Relaxed surfaces of YCu6Si2 (I4/mmm)

Miller indices refer to the conventional cell with roughly a = 4.0 Å, c = 15.5 Å. A slab's termination, or an adsorbate's site, needn't be the most stable one. Unless it was free, the lattice is the bulk crystal's, which may come from another functional.

A (114) slab (24 Cu, 8 Si and 4 Y atoms), relaxed in RPBE:
36
Lattice="5.7252 0 0 2.8626 9.855 0 0 0 23.6685" pbc="T T F"
Si 5.725 5.446 7.512
Cu 1.303 3.612 8.207
Cu 4.423 3.611 8.206
Y 2.862 6.394 8.332
Cu 5.726 1.451 8.446
Cu 2.862 1.501 8.501
Cu 4.223 9.246 8.736
Cu 7.227 9.248 8.736
Si 5.727 7.406 8.812
Si 2.863 3.838 9.943
Cu 1.413 2.026 10.487
Cu 4.311 2.025 10.486
Y 5.725 4.855 10.713
Cu 4.333 7.62 10.811
Cu 7.12 7.62 10.811
Cu 2.863 9.766 10.806
Cu 5.724 9.772 10.777
Si 2.864 5.814 11.286
Si 5.724 2.255 12.383
Cu 1.468 0.449 12.858
Cu 4.255 0.449 12.858
Cu 2.862 8.157 12.863
Cu 5.727 8.152 12.892
Y 2.863 3.214 12.956
Cu 4.277 6.044 13.183
Cu 7.174 6.043 13.181
Si 5.725 4.231 13.725
Si 2.861 0.663 14.856
Cu 4.224 8.676 14.933
Cu 7.227 8.678 14.933
Cu 2.862 6.618 15.223
Cu 5.726 6.568 15.167
Y 5.726 1.675 15.337
Cu 1.56 4.457 15.462
Cu 4.165 4.458 15.462
Si 2.863 2.623 16.156

A (114) slab with H added as an adsorbate (48 Cu, 1 H, 16 Si and 8 Y atoms), relaxed in RPBE with the first 36 atoms held:
73
Lattice="2.8626 9.855 0 -11.4504 0 0 0 0 23.6685" pbc="T T F"
Si -5.726 5.446 6.262
Si 0 5.446 6.262
Cu -10.148 3.612 6.957
Cu -7.027 3.611 6.956
Cu -4.422 3.612 6.957
Cu -1.302 3.611 6.956
Y -8.588 6.394 7.082
Y -2.863 6.394 7.082
Cu -5.725 1.451 7.196
Cu 0 1.451 7.196
Cu -8.589 1.501 7.251
Cu -2.864 1.501 7.251
Cu -7.227 9.246 7.486
Cu -4.224 9.248 7.486
Cu -1.502 9.246 7.486
Cu 1.502 9.248 7.486
Si -5.723 7.406 7.562
Si 0.002 7.406 7.562
Si -8.587 3.838 8.693
Si -2.862 3.838 8.693
Cu -10.037 2.026 9.237
Cu -7.139 2.025 9.236
Cu -4.312 2.026 9.237
Cu -1.414 2.025 9.236
Y -5.726 4.855 9.463
Y 0 4.855 9.463
Cu -5.727 9.772 9.527
Cu -0.001 9.772 9.527
Cu -7.118 7.62 9.561
Cu -4.33 7.62 9.561
Cu -1.392 7.62 9.561
Cu 1.395 7.62 9.561
Cu -8.587 9.766 9.556
Cu -2.862 9.766 9.556
Si -8.586 5.814 10.036
Si -2.861 5.814 10.036
Si -5.723 2.274 11.129
Si 0.005 2.259 11.14
Cu -9.997 0.442 11.611
Cu -1.451 0.447 11.61
Cu -7.177 0.451 11.589
Cu -4.267 0.454 11.589
Cu -8.588 8.146 11.595
Cu -2.858 8.154 11.616
Y -8.589 3.213 11.701
Y -2.858 3.219 11.701
Cu -5.754 8.168 11.682
Cu 0.035 8.168 11.682
Cu 1.45 6.049 11.933
Cu -7.174 6.051 11.935
Cu -4.284 6.056 11.923
Cu -1.435 6.051 11.919
Si -5.722 4.241 12.477
Si 0.006 4.238 12.473
Si -8.565 0.658 13.565
Si -2.88 0.666 13.564
Cu -4.213 8.666 13.693
Cu -1.501 8.672 13.691
Cu -7.241 8.686 13.752
Cu 1.515 8.69 13.758
Cu -5.728 6.559 13.919
Cu 0.003 6.558 13.921
Cu -8.593 6.58 13.971
Cu -2.849 6.606 13.972
Y 0 1.632 14.11
Y -5.724 1.672 14.077
Cu -9.906 4.433 14.237
Cu -7.276 4.444 14.229
Cu -1.547 4.445 14.221
Cu -4.16 4.458 14.218
H -8.588 9.159 14.715
Si -8.581 2.599 14.902
Si -2.864 2.612 14.896

A (114) slab with H added as an adsorbate (48 Cu, 1 H, 16 Si and 8 Y atoms), relaxed in RPBE with the first 36 atoms held:
73
Lattice="2.8626 9.855 0 -11.4504 0 0 0 0 23.6685" pbc="T T F"
Si -5.726 5.446 6.262
Si 0 5.446 6.262
Cu -10.148 3.612 6.957
Cu -7.027 3.611 6.956
Cu -4.422 3.612 6.957
Cu -1.302 3.611 6.956
Y -8.588 6.394 7.082
Y -2.863 6.394 7.082
Cu -5.725 1.451 7.196
Cu 0 1.451 7.196
Cu -8.589 1.501 7.251
Cu -2.864 1.501 7.251
Cu -7.227 9.246 7.486
Cu -4.224 9.248 7.486
Cu -1.502 9.246 7.486
Cu 1.502 9.248 7.486
Si -5.723 7.406 7.562
Si 0.002 7.406 7.562
Si -8.587 3.838 8.693
Si -2.862 3.838 8.693
Cu -10.037 2.026 9.237
Cu -7.139 2.025 9.236
Cu -4.312 2.026 9.237
Cu -1.414 2.025 9.236
Y -5.726 4.855 9.463
Y 0 4.855 9.463
Cu -5.727 9.772 9.527
Cu -0.001 9.772 9.527
Cu -7.118 7.62 9.561
Cu -4.33 7.62 9.561
Cu -1.392 7.62 9.561
Cu 1.395 7.62 9.561
Cu -8.587 9.766 9.556
Cu -2.862 9.766 9.556
Si -8.586 5.814 10.036
Si -2.861 5.814 10.036
Si -5.722 2.262 11.136
Si 0.004 2.27 11.129
Cu -7.171 0.441 11.624
Cu -4.275 0.44 11.625
Cu -9.985 0.453 11.594
Cu -1.459 0.454 11.595
Cu -8.586 8.159 11.616
Cu -2.86 8.159 11.583
Y -8.582 3.219 11.699
Y -2.864 3.215 11.698
Cu -5.691 8.156 11.674
Cu -0.027 8.156 11.672
Cu -7.168 6.053 11.918
Cu 1.448 6.053 11.921
Cu -1.484 6.047 11.971
Cu -4.235 6.052 11.972
Si -5.717 4.25 12.465
Si 0.002 4.245 12.469
Si -8.592 0.673 13.578
Si -2.851 0.677 13.58
Cu -7.231 8.689 13.688
Cu -4.23 8.692 13.748
Cu -1.489 8.696 13.742
Cu 1.509 8.686 13.691
Cu -5.753 6.566 13.919
Cu 0.028 6.563 13.919
Cu -8.582 6.623 13.972
Y -5.722 1.696 14.096
Y 0 1.688 14.08
Cu -2.856 6.663 14.086
Cu -9.885 4.462 14.215
Cu -7.282 4.46 14.21
Cu -4.156 4.483 14.212
Cu -1.561 4.481 14.208
H -2.859 8.363 14.768
Si -8.585 2.623 14.903
Si -2.857 2.629 14.896

A (114) slab with H added as an adsorbate (48 Cu, 1 H, 16 Si and 8 Y atoms), relaxed in RPBE with the first 36 atoms held:
73
Lattice="2.8626 9.855 0 -11.4504 0 0 0 0 23.6685" pbc="T T F"
Si -5.726 5.446 6.262
Si 0 5.446 6.262
Cu -10.148 3.612 6.957
Cu -7.027 3.611 6.956
Cu -4.422 3.612 6.957
Cu -1.302 3.611 6.956
Y -8.588 6.394 7.082
Y -2.863 6.394 7.082
Cu -5.725 1.451 7.196
Cu 0 1.451 7.196
Cu -8.589 1.501 7.251
Cu -2.864 1.501 7.251
Cu -7.227 9.246 7.486
Cu -4.224 9.248 7.486
Cu -1.502 9.246 7.486
Cu 1.502 9.248 7.486
Si -5.723 7.406 7.562
Si 0.002 7.406 7.562
Si -8.587 3.838 8.693
Si -2.862 3.838 8.693
Cu -10.037 2.026 9.237
Cu -7.139 2.025 9.236
Cu -4.312 2.026 9.237
Cu -1.414 2.025 9.236
Y -5.726 4.855 9.463
Y 0 4.855 9.463
Cu -5.727 9.772 9.527
Cu -0.001 9.772 9.527
Cu -7.118 7.62 9.561
Cu -4.33 7.62 9.561
Cu -1.392 7.62 9.561
Cu 1.395 7.62 9.561
Cu -8.587 9.766 9.556
Cu -2.862 9.766 9.556
Si -8.586 5.814 10.036
Si -2.861 5.814 10.036
Si -5.722 2.25 11.125
Si 0.002 2.256 11.128
Cu -4.256 0.44 11.602
Cu -1.463 0.442 11.599
Cu -9.966 0.464 11.622
Cu -7.21 0.466 11.631
Cu 0.003 8.148 11.638
Cu -8.571 8.16 11.613
Cu -2.871 8.159 11.613
Y -8.591 3.227 11.724
Y -2.864 3.214 11.7
Cu -5.726 8.147 11.651
Cu -7.18 6.034 11.947
Cu -4.276 6.04 11.935
Cu -1.451 6.048 11.932
Cu 1.459 6.051 11.94
Si -5.725 4.225 12.47
Si -0.002 4.237 12.473
Si -8.582 0.607 13.631
Si -2.854 0.64 13.592
Cu 1.503 8.65 13.681
Cu -7.244 8.668 13.704
Cu -4.197 8.656 13.707
Cu -1.491 8.65 13.685
Cu 0.001 6.54 13.922
Cu -5.722 6.562 13.926
Cu -8.572 6.606 14.004
Cu -2.857 6.595 13.991
Y -5.681 1.644 14.062
Y -0.032 1.655 14.051
Cu -4.176 4.441 14.229
Cu -1.564 4.441 14.215
Cu -9.861 4.452 14.195
Cu -7.234 4.461 14.265
Si -8.53 2.619 14.921
Si -2.858 2.601 14.903
H -8.894 2.237 16.342
